Relaxed point defects in ZrTiNi2Ge2 (P-4m2)

Each is one defect in a periodic cell, named by the atoms that it adds and removes. Nearby atoms may have rearranged, and its site needn't be the most stable one. Unless it was free, the lattice is the bulk crystal's, which may come from another functional.

One Zr vacancy (Ge16Ni16Ti8Zr7, charge -2), relaxed in r2SCAN:
47
Lattice="0 8.124 -5.7457 8.124 0 -5.7457 -8.124 0 -5.7457" pbc="T T T"
Ni 0.009 6.083 -15.725
Ge 0.001 8.121 -14.484
Ni -2.069 8.12 -13.003
Ni 2.069 8.12 -13.003
Zr 0 8.12 -11.558
Ge -1.97 1.98 -11.479
Ge 1.985 1.989 -11.483
Zr 0.001 4.039 -11.5
Zr -4.057 4.055 -11.486
Zr 4.067 4.062 -11.486
Ge -6.136 6.125 -11.483
Ge -2.033 6.097 -11.497
Ge 2.037 6.097 -11.495
Ge 6.155 6.139 -11.479
Zr -4.112 8.121 -11.483
Zr 4.115 8.121 -11.492
Ni -4.082 2.013 -9.971
Ni 0.005 2.035 -9.977
Ni 4.085 2.019 -9.975
Ni -4.038 6.099 -9.975
Ni 0.002 6.094 -10.015
Ni 4.043 6.104 -9.971
Ge 0.007 8.121 -8.675
Ti -2.013 2.015 -8.639
Ti 2.019 2.01 -8.639
Ti 6.132 2.046 -8.597
Ti -6.134 2.05 -8.598
Ge 0.002 4.041 -8.627
Ge -8.121 4.077 -8.628
Ge -4.06 4.057 -8.615
Ge 4.065 4.06 -8.616
Ti -6.103 6.106 -8.638
Ti -1.991 6.072 -8.595
Ti 1.991 6.065 -8.599
Ti 6.113 6.103 -8.64
Ge -3.997 8.122 -8.61
Ge 4.004 8.12 -8.61
Ni -2.03 4.047 -7.253
Ni 2.036 4.045 -7.252
Ni -6.089 4.071 -7.252
Ni 6.095 4.069 -7.255
Ni -1.882 8.122 -7.211
Ni 1.872 8.118 -7.196
Ge -2.033 2.021 -5.751
Zr 0.001 4.078 -5.755
Ge 2.036 2.02 -5.749
Ni 0.002 2.023 -4.269

One Zr vacancy (Ge16Ni16Ti8Zr7, charge +1, atomic moments summing to 2.5 μB), relaxed in r2SCAN:
47
Lattice="0 8.124 -5.7457 8.124 0 -5.7457 -8.124 0 -5.7457" pbc="T T T"
Ni 0.002 6.258 -15.82
Ge 0.003 4.133 -14.384
Ge 0.004 8.114 -14.317
Ni -2.045 8.122 -12.997
Ni 2.051 8.122 -12.996
Zr 0.002 4.023 -11.502
Ge -2.024 6.086 -11.497
Ge 2.029 6.087 -11.495
Zr -4.081 8.123 -11.491
Zr 0.001 8.123 -11.466
Zr 4.088 8.122 -11.489
Ni 0 1.86 -10.07
Ni -4.086 2.021 -9.98
Ni 4.09 2.021 -9.981
Ni -4.031 6.096 -9.983
Ni 0.004 6.051 -9.971
Ni 4.036 6.096 -9.982
Ti -6.101 2.049 -8.599
Ti -2.074 1.996 -8.644
Ti 2.077 1.994 -8.642
Ti 6.106 2.051 -8.601
Ge 0.002 3.983 -8.638
Ge -4.061 4.06 -8.629
Ge 4.064 4.059 -8.629
Ti -6.043 6.128 -8.642
Ti -2.014 6.065 -8.604
Ti 2.02 6.066 -8.602
Ti 6.047 6.128 -8.643
Ge -4.002 8.121 -8.605
Ge 0.008 8.119 -8.603
Ge 4.008 8.12 -8.607
Ni -2.018 4.032 -7.279
Ni 2.023 4.031 -7.277
Ni -6.106 4.088 -7.28
Ni 6.111 4.088 -7.281
Ni -1.908 8.118 -7.169
Ni 1.916 8.117 -7.167
Ge -6.111 2.01 -5.751
Ge 6.116 2.012 -5.752
Zr -4.063 4.058 -5.757
Zr 0.002 4.092 -5.766
Zr 4.067 4.058 -5.757
Ge -2.026 2.033 -5.748
Ge 2.031 2.032 -5.748
Ge -2.011 6.098 -5.749
Ge 2.017 6.098 -5.748
Ni 0.004 2.068 -4.224

One Ge vacancy (Ge15Ni16Ti8Zr8, charge -4), relaxed in r2SCAN:
47
Lattice="0 8.124 -5.7457 8.124 0 -5.7457 -8.124 0 -5.7457" pbc="T T T"
Ni -0.006 6.126 -15.769
Ni -2.067 8.115 -12.964
Ge -2.035 2.028 -11.452
Zr 0.115 3.945 -11.495
Ge -2.032 6.09 -11.494
Ge 2.031 6.092 -11.538
Zr -0.003 8.118 -11.494
Zr 4.065 8.117 -11.495
Ni -4.082 2.027 -9.979
Ni -4.057 6.126 -10.024
Ni -0.004 6.054 -10.024
Ni 4.067 6.054 -10.024
Ni -0.135 2.028 -9.891
Ni 4.197 2.029 -9.892
Ti 2.03 2.027 -8.735
Ti 2.031 6.006 -8.692
Ti -6.093 6.174 -8.692
Ge -0.03 0.012 -8.612
Ti -2.116 2.028 -8.551
Ti 6.177 2.028 -8.552
Ge -0.03 4.046 -8.613
Ge 4.091 4.046 -8.612
Ge -8.111 4.089 -8.631
Ge -4.077 4.088 -8.632
Ti -2.031 6.09 -8.622
Ti 6.093 6.09 -8.621
Ge 0.013 8.092 -8.632
Ge 4.048 8.092 -8.631
Ti -6.093 2.029 -8.508
Ni -6.094 4.193 -7.353
Ni 2.03 7.986 -7.351
Ni 2.031 0.017 -7.265
Ni 2.03 4.038 -7.265
Ni -2.068 4.064 -7.22
Ni 6.129 4.063 -7.219
Ni -1.995 8.116 -7.219
Ge 2.03 6.088 -5.792
Zr -8.009 0.112 -5.748
Zr -4.179 0.113 -5.748
Ge -2.028 2.028 -5.706
Ge 2.03 2.028 -5.749
Zr -4.179 3.944 -5.75
Zr -0.003 4.062 -5.748
Zr 4.064 4.062 -5.749
Ge -2.032 6.091 -5.749
Ni 0.021 2.028 -4.233
Ge -4.033 0.011 -2.867

One Ge vacancy (Ge15Ni16Ti8Zr8, charge +1, atomic moments summing to 0.7 μB), relaxed in r2SCAN:
47
Lattice="0 8.124 -5.7457 8.124 0 -5.7457 -8.124 0 -5.7457" pbc="T T T"
Ni 0.01 6.112 -15.688
Ge 0 4.066 -14.321
Ni 2.05 8.113 -13.042
Zr 4.061 4.062 -11.489
Ge -6.065 6.133 -11.472
Ge -2.003 6.071 -11.509
Ge 2.003 6.067 -11.507
Ge 6.068 6.132 -11.472
Zr 4.013 8.122 -11.527
Zr 0 3.989 -11.44
Ni -4.09 2.035 -9.999
Ni 4.082 2.033 -9.995
Ni -4.033 6.087 -9.999
Ni 0.001 6.089 -10.007
Ni 4.042 6.089 -9.994
Ni -0.011 2.012 -9.942
Ge -4.047 8.123 -8.658
Ti -2.112 2.091 -8.607
Ti 2.091 2.069 -8.606
Ge -4.062 4.062 -8.615
Ge -0.002 4.058 -8.575
Ge 4.061 4.061 -8.615
Ti -6.014 6.035 -8.606
Ti -2.017 6.104 -8.625
Ti 2.017 6.103 -8.625
Ti 6.032 6.052 -8.607
Ni -2.051 0.01 -7.299
Ni 2.023 8.122 -7.251
Ni -6.093 4.028 -7.233
Ni 6.095 4.036 -7.236
Ni -2.031 4.094 -7.231
Ni 2.028 4.087 -7.237
Zr -4.012 -0.001 -5.781
Zr -0.002 -0.001 -5.833
Ge -2.003 2.055 -5.762
Ge 2.004 2.053 -5.762
Zr 4.06 4.062 -5.751
Ge -6.068 1.99 -5.727
Ge 6.064 1.991 -5.727
Zr 0.002 4.133 -5.694
Ni -0.001 2.033 -4.261
Ge -0.001 -0.001 -2.905
Ge 4.045 0.001 -2.913
Ti -2.017 2.019 -2.88
Ti 2.016 2.019 -2.878
Ni -2.023 0.001 -1.505
Zr -0.001 0.001 -0.017

One interstitial Ni atom (Ge16Ni17Ti8Zr8, charge +4, atomic moments summing to 1.7 μB), relaxed in r2SCAN:
49
Lattice="0 8.124 -5.7457 8.124 0 -5.7457 -8.124 0 -5.7457" pbc="T T T"
Ni 0.051 6.141 -15.736
Ni 2.032 8.121 -15.656
Ge 0.003 4.062 -14.358
Ge -0.056 8.123 -14.355
Ti 2.032 5.975 -14.274
Ni -2.004 8.122 -13.028
Ni 2.033 8.123 -13.05
Zr -3.984 8.123 -11.598
Zr -4.055 4.071 -11.488
Zr -0.006 4.052 -11.488
Ge -2.014 6.088 -11.5
Ge 2.032 6.069 -11.479
Ni -4.058 2.039 -9.991
Ni 0.049 1.981 -9.99
Ni 4.014 1.981 -9.991
Ni -4.111 6.141 -9.99
Ni -0.001 6.083 -9.99
Ni 4.066 6.083 -9.991
Ti -2.05 2.053 -8.631
Ge -4.063 4.063 -8.612
Ge 0.003 4.06 -8.613
Ge 4.06 4.06 -8.612
Ti -2.012 6.07 -8.629
Ti 2.032 6.093 -8.629
Ti 6.074 6.068 -8.631
Ge -4 8.122 -8.61
Ti 2.031 2.145 -8.53
Ni -2.03 4.061 -7.267
Ni 6.094 4.061 -7.267
Ni -2.054 8.122 -7.282
Ni 2.033 8.122 -7.259
Ni -6.092 4.024 -7.237
Ni 2.032 4.096 -7.238
Ge -6.091 2.035 -5.767
Ge -2.013 2.034 -5.754
Ge 6.079 2.034 -5.755
Ge -2.045 6.089 -5.755
Ge 2.034 6.087 -5.767
Zr 0.027 -0.001 -5.736
Zr 4.038 -0.001 -5.738
Ge 2.032 2.053 -5.734
Zr -4.055 4.051 -5.742
Zr -0.006 4.071 -5.742
Ni -0.001 2.039 -4.245
Ge -0.003 -0.001 -2.912
Ge 4.068 -0.001 -2.914
Ti 2.032 2.029 -2.883
Ti -2.012 2.052 -2.884
Zr -0.075 -0.001 -0.106

One interstitial Ni atom (Ge16Ni17Ti8Zr8, charge +3, atomic moments summing to 1 μB), relaxed in r2SCAN:
49
Lattice="0 8.124 -5.7457 8.124 0 -5.7457 -8.124 0 -5.7457" pbc="T T T"
Ni 0.051 6.134 -15.738
Ni 2.033 8.121 -15.666
Ti 2.032 5.989 -14.276
Ge -0.054 8.123 -14.333
Ni -2.013 8.122 -13.026
Ni 2.033 8.123 -13.046
Zr -3.993 8.123 -11.59
Zr -4.055 4.069 -11.491
Zr -0.004 4.053 -11.491
Ge -2.019 6.092 -11.501
Ge 2.032 6.077 -11.484
Zr 0.016 8.123 -11.489
Zr 4.048 8.123 -11.489
Ni -4.057 2.041 -9.994
Ni 0.05 1.989 -9.993
Ni 4.014 1.988 -9.993
Ni -4.111 6.134 -9.992
Ni -0.002 6.081 -9.993
Ni 4.067 6.081 -9.994
Ti -2.046 2.038 -8.628
Ge -8.122 4.062 -8.617
Ge -4.062 4.062 -8.617
Ge 0.002 4.06 -8.617
Ge 4.062 4.06 -8.616
Ti -2.013 6.083 -8.628
Ti 2.032 6.098 -8.63
Ti 6.078 6.083 -8.628
Ge -4.005 8.122 -8.588
Ge 4.064 8.123 -8.649
Ti 2.032 2.13 -8.531
Ni -2.029 4.061 -7.266
Ni 6.095 4.061 -7.266
Ni -2.046 8.123 -7.28
Ni 2.032 8.123 -7.259
Ni -6.092 4.028 -7.239
Ni 2.032 4.092 -7.24
Ge -6.092 2.038 -5.767
Ge -2.019 2.03 -5.756
Ge 6.082 2.031 -5.756
Ge -2.042 6.092 -5.757
Ge 2.032 6.084 -5.767
Ge 2.032 2.046 -5.738
Zr -4.056 4.054 -5.746
Zr -0.004 4.069 -5.746
Ni -0.002 2.041 -4.248
Ge -0.001 -0.001 -2.902
Ti -2.014 2.039 -2.882
Ti 2.032 2.024 -2.884
Zr -0.066 -0.001 -0.097

One interstitial Ni atom (Ge16Ni17Ti8Zr8, charge +1, atomic moments summing to 1 μB), loosely relaxed in r2SCAN:
49
Lattice="0 8.124 -5.7457 8.124 0 -5.7457 -8.124 0 -5.7457" pbc="T T T"
Ni 0.022 6.113 -15.74
Ni 2.031 8.122 -15.625
Ti 2.034 5.998 -14.293
Ni -2.016 8.122 -13.017
Ni 2.032 8.123 -12.999
Zr -4.003 8.122 -11.577
Zr 0.005 4.051 -11.495
Ge -6.091 6.111 -11.5
Ge -2.022 6.084 -11.499
Ge 2.032 6.079 -11.489
Zr 0.008 8.123 -11.496
Zr 4.057 8.123 -11.496
Ni -4.059 2.036 -10
Ni 0.02 2.01 -9.995
Ni 4.043 2.009 -9.994
Ni -4.079 6.112 -9.994
Ni 0.001 6.085 -10
Ni 4.065 6.085 -10
Ge 4.068 8.123 -8.651
Ge -0.044 0 -8.606
Ti -2.036 2.034 -8.628
Ge -4.054 4.057 -8.624
Ge -0.005 4.064 -8.624
Ge 4.069 4.064 -8.624
Ti -2.024 6.087 -8.629
Ti 2.032 6.099 -8.627
Ti 6.088 6.087 -8.628
Ge -4.016 8.122 -8.606
Ti 2.031 2.122 -8.548
Ni -2.03 4.061 -7.253
Ni 6.094 4.061 -7.254
Ni -2.043 8.123 -7.271
Ni 2.033 8.123 -7.278
Ni -6.091 4.023 -7.24
Ni 2.032 4.097 -7.241
Ge -6.092 2.011 -5.755
Ge -2.022 2.038 -5.753
Ge 6.085 2.038 -5.754
Ge -2.038 6.085 -5.754
Ge 2.032 2.043 -5.743
Zr -4.065 4.051 -5.749
Zr 0.005 4.072 -5.749
Zr 4.059 4.071 -5.749
Ni 0 2.037 -4.254
Ge -0.004 -0.001 -2.905
Ti -2.024 2.035 -2.883
Ti 2.032 2.022 -2.881
Ge -0.005 4.059 -2.878
Zr -0.056 0 -0.085

One interstitial Ge atom (Ge17Ni16Ti8Zr8, charge +4), relaxed in r2SCAN:
49
Lattice="0 8.124 -5.7457 8.124 0 -5.7457 -8.124 0 -5.7457" pbc="T T T"
Ni -0.042 6.091 -15.704
Ti -2.046 6.067 -14.32
Ti 1.962 6.116 -14.321
Ge -0.019 8.114 -14.349
Ge 4.021 8.106 -14.307
Ge -2.05 2.03 -11.452
Zr -0.031 4.075 -11.476
Zr -0.053 8.111 -11.476
Zr 8.094 8.107 -11.477
Ge 1.968 2.031 -11.394
Zr 4.018 4.145 -11.381
Ge -2.074 6.071 -11.445
Ge 1.989 6.116 -11.444
Ge 6.051 6.114 -11.445
Zr -4.105 8.036 -11.382
Ni 0.005 2.029 -9.974
Ni -4.104 6.098 -9.961
Ni -0.042 6.092 -9.958
Ni 4.021 6.085 -9.96
Ni -4.102 2.03 -9.876
Ni 4.019 2.029 -9.944
Ti -1.883 2.029 -8.677
Ti 2.015 2.03 -8.554
Ti 6.032 2.03 -8.551
Ge -0.02 4.07 -8.602
Ge 4.021 4.076 -8.562
Ge 8.059 4.069 -8.604
Ge -4.108 4.212 -8.638
Ti -2.046 6.115 -8.575
Ti 1.962 6.067 -8.575
Ge 4.017 7.971 -8.638
Ge -0.065 8.114 -8.604
Ge -4.091 2.028 -7.367
Ni -2.094 0.027 -7.231
Ni 1.988 0.004 -7.208
Ni 6.053 0.004 -7.208
Ni -6.117 4.037 -7.23
Ni -2.095 4.031 -7.231
Ni 1.988 4.054 -7.207
Ni 6.053 4.054 -7.208
Zr 4.021 0.025 -5.725
Ge 1.967 2.03 -5.706
Zr 4.021 4.035 -5.725
Zr -0.053 4.072 -5.73
Ge 1.989 6.067 -5.698
Ge -2.045 2.03 -5.644
Ni -0.084 2.029 -4.225
Ti 1.807 2.029 -2.923
Ni 2.008 0.023 -1.485

Zr in place of one Ni atom (Ge16Ni15Ti8Zr9, charge +2), loosely relaxed in r2SCAN:
48
Lattice="0 8.124 -5.7457 8.124 0 -5.7457 -8.124 0 -5.7457" pbc="T T T"
Ge 0.007 7.661 -14.386
Ni -2.012 8.1 -13.11
Ni 2.022 8.102 -13.111
Ge -2.016 6.081 -11.527
Ge 2.022 6.082 -11.528
Zr 0.003 0.033 -11.428
Ge 2.041 2.029 -11.35
Zr 0.003 4.023 -11.426
Ge -2.037 2.028 -11.34
Ni -4.058 6.091 -10.063
Ni 4.065 6.089 -10.063
Ni 0.004 6.24 -10.092
Zr -0.017 2.021 -8.88
Ge -4.14 4.123 -8.686
Ge 4.141 4.118 -8.685
Ti -6.069 5.986 -8.658
Ti 6.074 5.985 -8.657
Ti -2.048 6.194 -8.658
Ti 2.055 6.194 -8.659
Ge -3.982 8.062 -8.685
Ge 3.985 8.057 -8.686
Ge 0.007 4.519 -8.644
Ti -2.598 2.027 -8.484
Ti 2.57 2.027 -8.513
Ni -2.012 4.08 -7.366
Ni 2.021 4.078 -7.365
Ni -6.114 4.03 -7.226
Ni 6.12 4.03 -7.227
Zr -4.034 0.002 -5.817
Zr 0.004 0.017 -5.832
Zr 4.041 0.003 -5.82
Ge -1.983 2.028 -5.807
Ge 1.988 2.028 -5.815
Zr 0.004 4.037 -5.832
Zr -4.034 4.054 -5.817
Zr 4.04 4.053 -5.82
Ge -2.017 6.098 -5.782
Ge 2.022 6.097 -5.782
Ni -3.889 2.027 -4.324
Ni 0.002 2.027 -4.291
Ni 3.891 2.027 -4.326
Ni 0.003 5.94 -4.344
Ge 0.002 0.042 -2.886
Ti -1.965 2.028 -2.856
Ti 1.967 2.028 -2.856
Ge 0.002 4.014 -2.885
Ni -2.004 0.025 -1.481
Ni 2.01 0.026 -1.48

Zr in place of one Ni atom (Ge16Ni15Ti8Zr9, charge +4), loosely relaxed in r2SCAN:
48
Lattice="0 8.124 -5.7457 8.124 0 -5.7457 -8.124 0 -5.7457" pbc="T T T"
Ge 0.003 7.598 -14.225
Ni -1.994 8.107 -13.103
Ni 2 8.11 -13.109
Zr -4.026 8.119 -11.569
Zr 4.033 8.122 -11.572
Zr 0.004 0.071 -11.522
Zr 0.004 3.976 -11.472
Ge -2.009 6.068 -11.535
Ge 2.015 6.069 -11.537
Ge -2.068 2.024 -11.386
Ge 2.072 2.025 -11.398
Ni -4.053 6.092 -10.065
Ni 4.059 6.09 -10.066
Ni 0.004 6.167 -10.08
Zr -0.024 1.977 -8.97
Ge -4.131 4.121 -8.696
Ge 4.134 4.114 -8.694
Ti -6.018 6.017 -8.674
Ti 6.026 6.012 -8.671
Ti -2.069 6.168 -8.665
Ti 2.078 6.166 -8.667
Ge -3.983 8.069 -8.697
Ge 3.986 8.061 -8.699
Ge 0.007 4.483 -8.571
Ti 2.579 2.035 -8.476
Ti -2.615 2.032 -8.44
Ni -1.997 4.078 -7.352
Ni 2.008 4.078 -7.353
Ni -6.109 4.042 -7.246
Ni 6.116 4.042 -7.246
Zr 0.003 0.023 -5.753
Ge -1.984 2.036 -5.788
Ge 1.992 2.036 -5.798
Zr -4.03 4.063 -5.824
Zr 0.004 4.054 -5.777
Zr 4.039 4.06 -5.824
Ge -2.019 6.114 -5.792
Ge 2.026 6.113 -5.793
Ni -3.906 2.029 -4.321
Ni 0.002 2.04 -4.261
Ni 3.907 2.027 -4.324
Ni 0.003 6.038 -4.341
Ge 0.003 0.016 -2.883
Ti -1.978 2.035 -2.866
Ti 1.981 2.035 -2.868
Ge 0.003 4.055 -2.874
Ni -2.012 0.018 -1.505
Ni 2.019 0.018 -1.505

Zr in place of one Ni atom (Ge16Ni15Ti8Zr9, charge +3, atomic moments summing to 0.7 μB), loosely relaxed in r2SCAN:
48
Lattice="0 8.124 -5.7457 8.124 0 -5.7457 -8.124 0 -5.7457" pbc="T T T"
Ge 0.005 7.624 -14.3
Ni -2 8.105 -13.112
Ni 2.007 8.108 -13.114
Zr 0.003 0.045 -11.461
Ge -2.013 6.076 -11.533
Ge 2.019 6.078 -11.534
Ge -2.047 2.026 -11.364
Ge 2.051 2.026 -11.372
Zr 0.003 4.006 -11.448
Ni -4.055 6.091 -10.064
Ni 4.061 6.089 -10.065
Ni 0.004 6.202 -10.083
Zr -0.02 2.009 -8.95
Ge -4.136 4.121 -8.692
Ge 4.138 4.116 -8.69
Ti -6.043 6 -8.67
Ti 6.049 5.998 -8.668
Ti -2.059 6.181 -8.663
Ti 2.066 6.181 -8.664
Ge -3.983 8.066 -8.691
Ge 3.984 8.06 -8.692
Ge 0.006 4.507 -8.596
Ti -2.604 2.031 -8.466
Ti 2.577 2.033 -8.495
Ni -2.004 4.079 -7.36
Ni 2.013 4.078 -7.36
Ni -6.112 4.036 -7.235
Ni 6.118 4.036 -7.236
Zr -4.03 0 -5.82
Zr 0.003 0.022 -5.789
Zr 4.036 0.002 -5.823
Ge -1.984 2.031 -5.798
Ge 1.991 2.032 -5.806
Zr 0.003 4.042 -5.802
Zr -4.034 4.056 -5.82
Zr 4.041 4.055 -5.821
Ge -2.018 6.103 -5.787
Ge 2.024 6.102 -5.787
Ni -3.897 2.028 -4.323
Ni 0.002 2.032 -4.275
Ni 3.9 2.027 -4.326
Ni 0.003 5.984 -4.341
Ge 0.002 0.03 -2.881
Ti -1.97 2.031 -2.86
Ti 1.973 2.031 -2.861
Ge 0.002 4.032 -2.881
Ni -2.007 0.02 -1.49
Ni 2.013 0.021 -1.489

Zr in place of one Ni atom (Ge16Ni15Ti8Zr9, charge +5, atomic moments summing to 0.8 μB), loosely relaxed in r2SCAN:
48
Lattice="0 8.124 -5.7457 8.124 0 -5.7457 -8.124 0 -5.7457" pbc="T T T"
Ge 0.005 4.054 -14.351
Ge 0.006 7.538 -14.186
Ni -1.974 8.107 -13.122
Ni 1.982 8.113 -13.125
Zr -4.02 8.112 -11.583
Zr 4.028 8.117 -11.586
Zr 0.003 0.081 -11.516
Zr 0.004 3.966 -11.46
Ge -2.001 6.057 -11.542
Ge 2.011 6.06 -11.545
Ge -2.071 2.023 -11.376
Ge 2.082 2.024 -11.395
Ni -4.05 6.093 -10.077
Ni 4.058 6.088 -10.078
Ni 0.005 6.162 -10.083
Zr -0.04 1.981 -8.821
Ge -4.134 4.126 -8.708
Ge 4.137 4.113 -8.705
Ti -6.006 6.016 -8.69
Ti 6.014 6.008 -8.687
Ti -2.075 6.175 -8.677
Ti 2.085 6.17 -8.681
Ge -3.978 8.068 -8.708
Ge 3.979 8.053 -8.71
Ti 2.595 2.032 -8.474
Ge 0.009 4.536 -8.537
Ti -2.662 2.028 -8.409
Ni -1.977 4.073 -7.372
Ni 1.99 4.072 -7.371
Ni -6.108 4.04 -7.246
Ni 6.117 4.039 -7.245
Ge -1.972 2.035 -5.793
Ge 1.985 2.036 -5.811
Zr -4.023 4.069 -5.838
Zr 0.006 4.057 -5.758
Zr 4.033 4.064 -5.839
Ge -2.013 6.124 -5.799
Ge 2.023 6.122 -5.801
Zr 0.005 0.025 -5.73
Ni -3.906 2.028 -4.338
Ni 0.004 2.044 -4.253
Ni 3.908 2.027 -4.34
Ni 0.005 6.049 -4.346
Ge 0.004 0.019 -2.872
Ti -1.978 2.036 -2.869
Ti 1.982 2.036 -2.874
Ni -2.012 0.021 -1.506
Ni 2.019 0.021 -1.506

Zr in place of one Ge atom (Ge15Ni16Ti8Zr9, charge +5, atomic moments summing to 0.7 μB), loosely relaxed in r2SCAN:
48
Lattice="0 8.124 -5.7457 8.124 0 -5.7457 -8.124 0 -5.7457" pbc="T T T"
Ni -0.005 6.109 -15.723
Zr 0.036 8.093 -14.379
Ge -0.017 4.076 -14.337
Ni -2.009 8.114 -13.038
Ni 2.007 8.119 -13.027
Zr -0.02 4.032 -11.487
Ge -6.076 6.132 -11.495
Ge -2.018 6.065 -11.511
Ge 1.978 6.06 -11.509
Ge 6.044 6.122 -11.498
Ni -4.101 2.029 -10.012
Ni 0 1.998 -9.972
Ni 4.075 2.038 -10.012
Ni -4.042 6.084 -10.014
Ni -0.018 6.07 -9.98
Ni 4.014 6.093 -10.015
Ti -2.153 2.134 -8.63
Ti 2.151 2.177 -8.628
Ge -4.065 4.047 -8.63
Ge -0.016 4.052 -8.604
Ge 4.046 4.068 -8.63
Ti -5.954 5.938 -8.628
Ti 5.943 5.971 -8.63
Ti -2.037 6.1 -8.632
Ti 2.005 6.104 -8.63
Ni -6.101 4.025 -7.244
Ni 6.073 4.036 -7.247
Ni -2.045 4.084 -7.248
Ni 2.017 4.098 -7.244
Zr -4.05 0.003 -5.772
Zr 4.012 0.001 -5.768
Ge 6.05 2.009 -5.75
Ge -2.027 2.056 -5.765
Ge 1.985 2.066 -5.761
Zr -4.075 4.06 -5.756
Zr 4.05 4.062 -5.758
Ge -6.077 1.998 -5.749
Zr -0.018 4.096 -5.744
Zr -0.03 0.007 -5.599
Ni -0.018 2.065 -4.234
Ge -4.091 0.001 -2.928
Ge -0.022 0.004 -2.887
Ge 4.055 0 -2.908
Ti -2.043 2.028 -2.885
Ti 2.007 2.02 -2.884
Ni -2.084 0.002 -1.538
Ni 2.037 0.001 -1.537
Zr -0.026 0.01 -0.183

Ti in place of one Ni atom (Ge16Ni15Ti9Zr8, charge +4, atomic moments summing to 1.7 μB), loosely relaxed in r2SCAN:
48
Lattice="0 8.124 -5.7457 8.124 0 -5.7457 -8.124 0 -5.7457" pbc="T T T"
Ge 0.004 7.692 -14.307
Zr -4.01 8.104 -11.56
Zr 4.013 8.105 -11.561
Ge -1.995 6.063 -11.536
Ge 2 6.063 -11.536
Zr 0.003 0.09 -11.41
Zr 0.003 3.949 -11.384
Ni 0.002 6.171 -10.062
Ni -4.053 6.092 -10.047
Ni 4.059 6.091 -10.047
Ti -0.007 2 -8.815
Ge -4.13 4.105 -8.677
Ge 4.132 4.103 -8.676
Ti -6.044 5.999 -8.67
Ti 6.049 5.999 -8.669
Ti -2.057 6.179 -8.662
Ti 2.062 6.179 -8.663
Ge -3.99 8.082 -8.679
Ge 3.992 8.08 -8.68
Ti -2.506 2.04 -8.593
Ti 2.496 2.041 -8.604
Ge -8.122 4.04 -8.602
Ge 0.004 4.423 -8.609
Ni -1.995 0.01 -7.379
Ni 2.001 0.009 -7.38
Ni -2.005 4.055 -7.364
Ni 2.012 4.057 -7.364
Ni -6.116 4.034 -7.223
Ni 6.121 4.033 -7.223
Zr 0.003 0.02 -5.766
Ge -1.989 2.032 -5.828
Ge 1.993 2.032 -5.832
Zr 0.003 4.05 -5.781
Zr -4.016 4.078 -5.811
Zr 4.02 4.078 -5.812
Ge -2.004 6.116 -5.789
Ge 2.009 6.116 -5.789
Ge -6.009 2.024 -5.706
Ge 6.013 2.024 -5.697
Ni -3.905 2.029 -4.322
Ni 0.002 2.033 -4.273
Ni 3.907 2.029 -4.325
Ni 0.002 6.014 -4.318
Ge 0.002 0.021 -2.86
Ti -1.964 2.031 -2.878
Ti 1.967 2.031 -2.878
Ni -2.005 0.023 -1.478
Ni 2.01 0.023 -1.479

Ti in place of one Ni atom (Ge16Ni15Ti9Zr8, charge -4), loosely relaxed in r2SCAN:
48
Lattice="0 8.124 -5.7457 8.124 0 -5.7457 -8.124 0 -5.7457" pbc="T T T"
Ni 0.002 6.037 -15.741
Ge -0.004 8.116 -14.373
Ni -2.068 8.071 -12.974
Ni 2.05 8.087 -12.979
Ge 1.994 2.029 -11.496
Zr 0.048 4.133 -11.533
Ge -2.051 6.093 -11.501
Ge 2.052 6.115 -11.502
Zr -0.005 8.118 -11.53
Ti -0.112 2.023 -10.077
Ni 4.113 2.028 -10.007
Ni -4.063 6.096 -10.015
Ni 0.002 6.143 -9.994
Ni 4.061 6.083 -10.015
Ti -6.096 2.027 -8.594
Ti 2.072 2.029 -8.611
Ge -4.084 4.084 -8.645
Ge -0.003 4.061 -8.63
Ge 4.063 4.072 -8.639
Ti -6.107 6.11 -8.648
Ti -2.02 6.081 -8.643
Ti 2.017 6.067 -8.649
Ti 6.104 6.098 -8.643
Ge -4.061 8.109 -8.638
Ge 4.04 8.096 -8.645
Ti -2.171 2.028 -8.506
Ni -6.085 4.105 -7.309
Ni 6.08 4.082 -7.303
Ni -2.043 8.096 -7.302
Ni 2.038 8.073 -7.309
Ni -2.067 4.108 -7.228
Ni 2.051 4.091 -7.233
Ge 6.035 2.029 -5.876
Zr -4.091 0.016 -5.765
Zr 4.065 0.007 -5.763
Ge 2.015 2.027 -5.758
Zr -4.09 4.041 -5.765
Zr 4.066 4.049 -5.763
Zr -0.004 4.061 -5.785
Ge -2.05 6.088 -5.756
Ge 2.052 6.065 -5.756
Zr 0.051 8.05 -5.785
Ge -2.031 2.029 -5.746
Ni 0 2.027 -4.269
Ni 3.969 2.028 -4.253
Ge -0.004 0.015 -2.901
Ti -2.042 2.027 -2.908
Ge -0.004 4.042 -2.902
